Relaxed structures from a DFT study of PO(OMe)3 adsorbed on α-cristobalite SiO2(101) with 4.9 single silanols per nm²

They can include metastable forms and reference structures, such as a clean host or a free molecule. Learned potentials proposed many of the starting structures, and made any amorphous part.

A slab (C3H25O68PSi32), relaxed in r2SCAN+rVV10 with the first 40 atoms held:
129
Lattice="12.8567 0 0 -2.0524 12.6918 0 0 0 29" pbc="T T F"
H 7.08 2.814 5
H 3.353 5.987 5
H -0.375 9.16 5
H 8.755 12.333 5
H 1.73 0.184 5.474
H 10.859 3.357 5.474
H 7.132 6.53 5.474
H 3.405 9.703 5.474
O 5.86 1.102 6.332
O 2.133 4.275 6.332
O 11.262 7.448 6.332
O 7.535 10.621 6.332
Si 6.589 2.542 6.355
Si 2.862 5.715 6.355
Si -0.866 8.888 6.355
Si 8.264 12.061 6.355
Si 2.254 0.294 6.843
O 9.267 0.518 6.773
Si 11.383 3.467 6.843
O 5.539 3.691 6.773
Si 7.656 6.64 6.843
O 1.812 6.864 6.773
Si 3.929 9.813 6.843
O 10.941 10.037 6.773
O 0 2.816 6.898
O 9.129 5.989 6.898
O 5.402 9.162 6.898
O 1.675 12.335 6.898
Si 5.232 0.017 7.345
O 2.383 1.84 7.29
Si 1.505 3.19 7.345
O 11.512 5.013 7.29
Si 10.634 6.363 7.345
O 7.785 8.186 7.29
Si 6.907 9.536 7.345
O 4.058 11.358 7.29
O 7.806 2.577 7.414
O 4.078 5.75 7.414
O 0.351 8.923 7.414
O 9.48 12.096 7.414
Si 9.106 1.72 7.856
O 10.408 2.674 7.863
Si 5.377 4.891 7.855
O 6.679 5.848 7.863
Si 1.646 8.064 7.85
O 2.954 9.015 7.865
Si 10.784 11.239 7.85
O -0.775 12.198 7.864
O 5.256 0.686 8.806
O 1.53 3.834 8.823
O 10.675 7.009 8.817
O 6.889 10.137 8.849
O 1.401 7.49 9.338
O 8.933 1.16 9.365
O 5.192 4.315 9.354
O 10.621 10.664 9.352
Si 4.596 0.428 10.248
O 0.061 2.189 10.244
O 9.184 5.37 10.224
O 1.817 11.672 10.228
Si 0.857 3.599 10.263
Si 9.989 6.776 10.25
Si 6.285 9.951 10.336
O 5.478 8.555 10.433
O 3.538 1.603 10.58
O -0.158 4.808 10.597
O 8.987 8 10.561
O 5.303 11.189 10.679
Si 9.403 1.394 10.9
Si 5.654 4.526 10.894
Si 1.929 7.673 10.857
Si -1.742 10.891 10.879
O 3.384 7.004 10.995
O 7.135 3.928 11.14
O -0.265 10.302 11.14
O 10.868 0.772 11.175
O 2.086 9.235 11.241
O -1.653 12.461 11.245
O 9.529 2.965 11.257
O 5.757 6.083 11.29
O 5.767 0.509 11.353
Si 12.422 1.141 11.381
O 2.013 3.604 11.395
Si 8.675 4.332 11.365
O 11.14 6.786 11.386
Si 4.878 7.436 11.449
O 7.496 9.979 11.413
Si 1.295 10.635 11.369
Si 3.331 2.727 11.732
Si -0.394 5.928 11.744
Si 8.812 9.096 11.744
O 4.61 3.708 11.827
O 0.879 6.919 11.837
O 10.072 10.11 11.833
Si 5.017 12.343 11.786
O 8.354 0.638 11.872
O 8.897 5.037 12.824
O 1.556 11.319 12.826
O -0.187 1.8 12.855
O 4.844 7.921 12.976
H 0.737 1.797 13.149
O 2.976 1.989 13.145
H 9.812 5.031 13.142
H 8.655 7.376 13.149
H 2.483 11.328 13.114
O -0.756 5.202 13.159
O 8.647 8.34 13.169
O 4.59 11.723 13.216
H 3.347 1.11 13.282
H -0.368 4.336 13.323
H 5.389 8.62 13.38
H 8.096 11.555 13.549
H 5.167 11.048 13.645
O 6.077 9.889 14.359
H 9.415 10.722 14.427
C 8.678 11.521 14.471
H 9.162 12.479 14.637
H 6.763 7.402 14.918
P 6.828 10.088 15.623
O 7.798 11.313 15.605
C 7.22 7.526 15.899
H 8.089 6.882 15.992
H 4.124 10.982 15.992
O 7.705 8.877 16.063
H 5.237 12.299 16.457
H 6.499 7.303 16.685
C 4.84 11.323 16.738
O 5.913 10.365 16.867
H 4.369 11.38 17.715

A slab (C3H25O68PSi32), relaxed in r2SCAN+rVV10 with the first 40 atoms held:
129
Lattice="12.8567 0 0 -2.0524 12.6918 0 0 0 29" pbc="T T F"
H 7.08 2.814 5
H 3.353 5.987 5
H -0.375 9.16 5
H 8.755 12.333 5
H 1.73 0.184 5.474
H 10.859 3.357 5.474
H 7.132 6.53 5.474
H 3.405 9.703 5.474
O 5.86 1.102 6.332
O 2.133 4.275 6.332
O 11.262 7.448 6.332
O 7.535 10.621 6.332
Si 6.589 2.542 6.355
Si 2.862 5.715 6.355
Si -0.866 8.888 6.355
Si 8.264 12.061 6.355
Si 2.254 0.294 6.843
O 9.267 0.518 6.773
Si 11.383 3.467 6.843
O 5.539 3.691 6.773
Si 7.656 6.64 6.843
O 1.812 6.864 6.773
Si 3.929 9.813 6.843
O 10.941 10.037 6.773
O 0 2.816 6.898
O 9.129 5.989 6.898
O 5.402 9.162 6.898
O 1.675 12.335 6.898
Si 5.232 0.017 7.345
O 2.383 1.84 7.29
Si 1.505 3.19 7.345
O 11.512 5.013 7.29
Si 10.634 6.363 7.345
O 7.785 8.186 7.29
Si 6.907 9.536 7.345
O 4.058 11.358 7.29
O 7.806 2.577 7.414
O 4.078 5.75 7.414
O 0.351 8.923 7.414
O 9.48 12.096 7.414
Si 9.108 1.721 7.849
Si 5.376 4.889 7.85
O 10.408 2.678 7.862
O 6.678 5.846 7.864
Si 1.652 8.066 7.858
O 2.954 9.021 7.863
Si 10.775 11.238 7.851
O -0.775 12.188 7.865
O 5.269 0.636 8.834
O 1.54 3.831 8.824
O 10.669 7.004 8.824
O 6.899 10.175 8.829
O 8.934 1.156 9.349
O 5.18 4.282 9.335
O 10.525 10.677 9.345
O 1.476 7.511 9.367
O 0.108 2.136 10.225
O 9.161 5.357 10.204
O 1.721 11.685 10.238
Si 4.596 0.389 10.276
Si 0.87 3.565 10.259
Si 9.978 6.754 10.253
O 5.441 8.551 10.284
Si 6.241 9.963 10.286
O 3.585 1.617 10.583
O -0.169 4.757 10.59
O 8.974 7.97 10.587
O 5.255 11.182 10.649
Si 9.405 1.391 10.88
Si 5.651 4.513 10.867
Si 1.921 7.716 10.915
Si 11.039 10.854 10.869
O -0.351 10.214 11.012
O 10.872 0.774 11.143
O 7.125 3.909 11.128
O 9.536 2.964 11.24
O 5.764 6.086 11.19
O 3.39 7.101 11.185
Si 8.665 4.316 11.349
O 2.014 9.275 11.32
O -1.68 12.412 11.281
O 5.728 0.398 11.429
Si 12.426 1.116 11.372
O 2.023 3.595 11.397
O 11.123 6.729 11.397
Si 4.947 7.466 11.386
O 7.428 9.955 11.387
Si 1.165 10.651 11.362
Si 3.349 2.723 11.738
Si -0.398 5.88 11.735
Si 8.736 9.083 11.74
O 8.338 0.654 11.827
O 4.602 3.746 11.836
O 0.857 6.892 11.822
O 10.012 10.069 11.846
Si 5.047 12.306 11.814
O -0.19 1.828 12.825
O 8.879 5.024 12.808
O 1.279 11.394 12.797
O 5.234 8.039 12.882
O 3.015 1.978 13.149
H 6.167 8.217 13.073
O 8.381 8.33 13.147
H 3.326 1.067 13.236
H 0.72 1.786 13.151
H -0.445 4.206 13.216
H 9.779 4.974 13.157
O -0.692 5.138 13.159
H 8.678 7.416 13.23
O 4.982 11.683 13.292
H 1.824 10.947 13.481
H 2.493 5.815 13.554
H 4.223 11.158 13.603
O 2.621 7.761 14.113
C 2.79 6.365 14.443
O 2.989 10.224 14.471
H 3.836 6.17 14.676
H 5.515 9.879 14.876
P 2.963 8.896 15.12
H 2.146 6.102 15.281
H 6.263 8.362 15.445
C 5.559 9.155 15.686
O 4.269 8.542 15.915
O 1.839 8.724 16.211
H 5.851 9.646 16.612
H 1.775 10.655 16.989
C 1.825 9.622 17.334
H 0.935 9.379 17.907
H 2.716 9.471 17.945

A slab (C3H25O68PSi32), relaxed in r2SCAN+rVV10 with the first 40 atoms held:
129
Lattice="12.8567 0 0 -2.0524 12.6918 0 0 0 29" pbc="T T F"
H 7.08 2.814 5
H 3.353 5.987 5
H -0.375 9.16 5
H 8.755 12.333 5
H 1.73 0.184 5.474
H 10.859 3.357 5.474
H 7.132 6.53 5.474
H 3.405 9.703 5.474
O 5.86 1.102 6.332
O 2.133 4.275 6.332
O 11.262 7.448 6.332
O 7.535 10.621 6.332
Si 6.589 2.542 6.355
Si 2.862 5.715 6.355
Si -0.866 8.888 6.355
Si 8.264 12.061 6.355
Si 2.254 0.294 6.843
O 9.267 0.518 6.773
Si 11.383 3.467 6.843
O 5.539 3.691 6.773
Si 7.656 6.64 6.843
O 1.812 6.864 6.773
Si 3.929 9.813 6.843
O 10.941 10.037 6.773
O 0 2.816 6.898
O 9.129 5.989 6.898
O 5.402 9.162 6.898
O 1.675 12.335 6.898
Si 5.232 0.017 7.345
O 2.383 1.84 7.29
Si 1.505 3.19 7.345
O 11.512 5.013 7.29
Si 10.634 6.363 7.345
O 7.785 8.186 7.29
Si 6.907 9.536 7.345
O 4.058 11.358 7.29
O 7.806 2.577 7.414
O 4.078 5.75 7.414
O 0.351 8.923 7.414
O 9.48 12.096 7.414
Si 9.108 1.721 7.849
Si 5.376 4.889 7.85
O 10.408 2.678 7.862
O 6.678 5.846 7.864
Si 1.652 8.066 7.857
O 2.954 9.021 7.863
Si 10.775 11.238 7.851
O -0.775 12.188 7.865
O 5.269 0.636 8.834
O 1.54 3.831 8.824
O 10.669 7.004 8.824
O 6.899 10.175 8.829
O 8.934 1.156 9.349
O 5.18 4.282 9.335
O 10.526 10.677 9.345
O 1.476 7.51 9.366
O 0.11 2.134 10.225
O 9.162 5.355 10.203
O 1.722 11.684 10.238
Si 4.596 0.387 10.276
Si 0.87 3.564 10.26
Si 9.979 6.753 10.253
O 5.442 8.549 10.283
Si 6.241 9.961 10.286
O 3.586 1.616 10.583
O -0.169 4.755 10.591
O 8.974 7.967 10.588
O 5.255 11.181 10.65
Si 9.405 1.39 10.88
Si 5.652 4.511 10.866
Si 1.921 7.715 10.914
Si 11.039 10.853 10.869
O -0.35 10.213 11.011
O 10.873 0.773 11.142
O 7.125 3.907 11.127
O 9.536 2.962 11.242
O 5.765 6.085 11.189
O 3.391 7.1 11.184
Si 8.665 4.315 11.349
O 2.014 9.274 11.32
O -1.68 12.411 11.282
O 5.728 0.397 11.429
Si 12.426 1.115 11.372
O 2.024 3.594 11.397
O 11.124 6.728 11.398
Si 4.948 7.464 11.385
O 7.428 9.953 11.387
Si 1.165 10.65 11.362
Si 3.349 2.722 11.738
Si -0.398 5.879 11.736
Si 8.736 9.081 11.74
O 8.338 0.652 11.827
O 4.603 3.744 11.836
O 0.858 6.891 11.821
O 10.012 10.067 11.846
Si 5.048 12.304 11.814
O -0.19 1.827 12.825
O 8.878 5.024 12.808
O 1.279 11.393 12.797
O 5.235 8.038 12.881
O 3.016 1.977 13.149
H 6.167 8.215 13.072
O 8.382 8.328 13.147
H 3.326 1.065 13.236
H 0.721 1.785 13.152
H -0.444 4.206 13.217
H 9.778 4.974 13.158
O -0.69 5.138 13.161
H 8.676 7.413 13.228
O 4.983 11.681 13.292
H 2.57 5.814 13.517
H 1.826 10.944 13.48
H 4.225 11.154 13.602
O 2.622 7.757 14.102
C 2.748 6.359 14.44
O 2.99 10.217 14.467
H 3.753 6.158 14.808
H 5.512 9.867 14.88
P 2.958 8.888 15.114
H 1.998 6.093 15.184
H 6.252 8.343 15.443
C 5.553 9.139 15.687
O 4.26 8.534 15.917
O 1.828 8.715 16.198
H 5.849 9.626 16.614
H 1.778 10.643 16.986
C 1.811 9.608 17.326
H 0.911 9.372 17.887
H 2.692 9.443 17.947

A slab (C3H25O68PSi32), relaxed in r2SCAN+rVV10 with the first 40 atoms held:
129
Lattice="12.8567 0 0 -2.0524 12.6918 0 0 0 29" pbc="T T F"
H 7.08 2.814 5
H 3.353 5.987 5
H -0.375 9.16 5
H 8.755 12.333 5
H 1.73 0.184 5.474
H 10.859 3.357 5.474
H 7.132 6.53 5.474
H 3.405 9.703 5.474
O 5.86 1.102 6.332
O 2.133 4.275 6.332
O 11.262 7.448 6.332
O 7.535 10.621 6.332
Si 6.589 2.542 6.355
Si 2.862 5.715 6.355
Si -0.866 8.888 6.355
Si 8.264 12.061 6.355
Si 2.254 0.294 6.843
O 9.267 0.518 6.773
Si 11.383 3.467 6.843
O 5.539 3.691 6.773
Si 7.656 6.64 6.843
O 1.812 6.864 6.773
Si 3.929 9.813 6.843
O 10.941 10.037 6.773
O 0 2.816 6.898
O 9.129 5.989 6.898
O 5.402 9.162 6.898
O 1.675 12.335 6.898
Si 5.232 0.017 7.345
O 2.383 1.84 7.29
Si 1.505 3.19 7.345
O 11.512 5.013 7.29
Si 10.634 6.363 7.345
O 7.785 8.186 7.29
Si 6.907 9.536 7.345
O 4.058 11.358 7.29
O 7.806 2.577 7.414
O 4.078 5.75 7.414
O 0.351 8.923 7.414
O 9.48 12.096 7.414
Si 10.783 11.239 7.85
Si 9.105 1.719 7.857
O 10.409 2.674 7.864
Si 5.377 4.892 7.855
O 6.68 5.847 7.863
Si 1.647 8.064 7.851
O 2.953 9.016 7.865
O -0.775 12.198 7.864
O 5.252 0.688 8.805
O 1.528 3.833 8.824
O 10.671 7.011 8.817
O 6.894 10.143 8.845
O 1.416 7.49 9.341
O 10.614 10.662 9.349
O 8.93 1.161 9.368
O 5.189 4.321 9.356
Si 4.591 0.433 10.246
O 0.064 2.183 10.245
O 9.183 5.367 10.219
Si 9.981 6.778 10.248
O 1.807 11.68 10.229
Si 0.854 3.599 10.263
Si 6.281 9.949 10.328
O 5.465 8.555 10.401
O 3.536 1.612 10.578
O -0.162 4.805 10.597
O 8.975 7.995 10.564
O 5.302 11.19 10.67
Si 9.395 1.393 10.905
Si 5.649 4.535 10.896
Si 1.929 7.68 10.866
Si -1.753 10.879 10.877
O 3.383 7.017 11.036
O 7.128 3.933 11.143
O -0.272 10.3 11.135
O 10.862 0.778 11.179
O 2.08 9.244 11.245
O 5.764 0.512 11.348
O 9.518 2.964 11.265
O 5.756 6.092 11.292
O -1.67 12.449 11.252
Si 12.417 1.138 11.38
O 2.008 3.608 11.398
Si 8.67 4.334 11.363
O 11.133 6.785 11.384
Si 4.888 7.453 11.448
O 7.479 9.957 11.415
Si 1.285 10.641 11.368
Si 3.329 2.732 11.732
Si -0.4 5.931 11.74
O 4.605 3.717 11.829
O 0.871 6.924 11.835
Si 8.799 9.088 11.755
O 10.074 10.083 11.83
Si 5.01 12.338 11.78
O 8.343 0.639 11.876
O 8.892 5.047 12.82
O 1.534 11.328 12.827
O -0.182 1.792 12.856
O 4.897 7.974 12.966
H 0.748 1.815 13.129
O 2.973 1.991 13.143
H 9.811 5.058 13.128
H 8.588 7.326 13.091
H 2.455 11.321 13.134
O -0.762 5.207 13.158
O 8.642 8.288 13.163
O 4.566 11.713 13.203
H 3.346 1.112 13.28
H -0.368 4.345 13.327
H 5.483 8.653 13.34
H 5.15 11.05 13.643
H 10.209 11.992 13.961
O 8.461 10.965 14.162
O 6.171 9.984 14.357
H 10.368 10.396 14.745
C 9.769 11.302 14.675
H 9.371 0.517 14.9
P 7.355 10.415 15.132
H 7.688 0.09 15.305
H 6.812 7.772 15.318
C 8.706 0.161 15.688
H 8.505 7.38 15.722
H 9.684 11.781 15.651
C 7.623 7.94 16.023
O 7.982 9.337 16.067
O 7.09 11.564 16.175
H 8.743 0.832 16.541
H 7.317 7.659 17.028
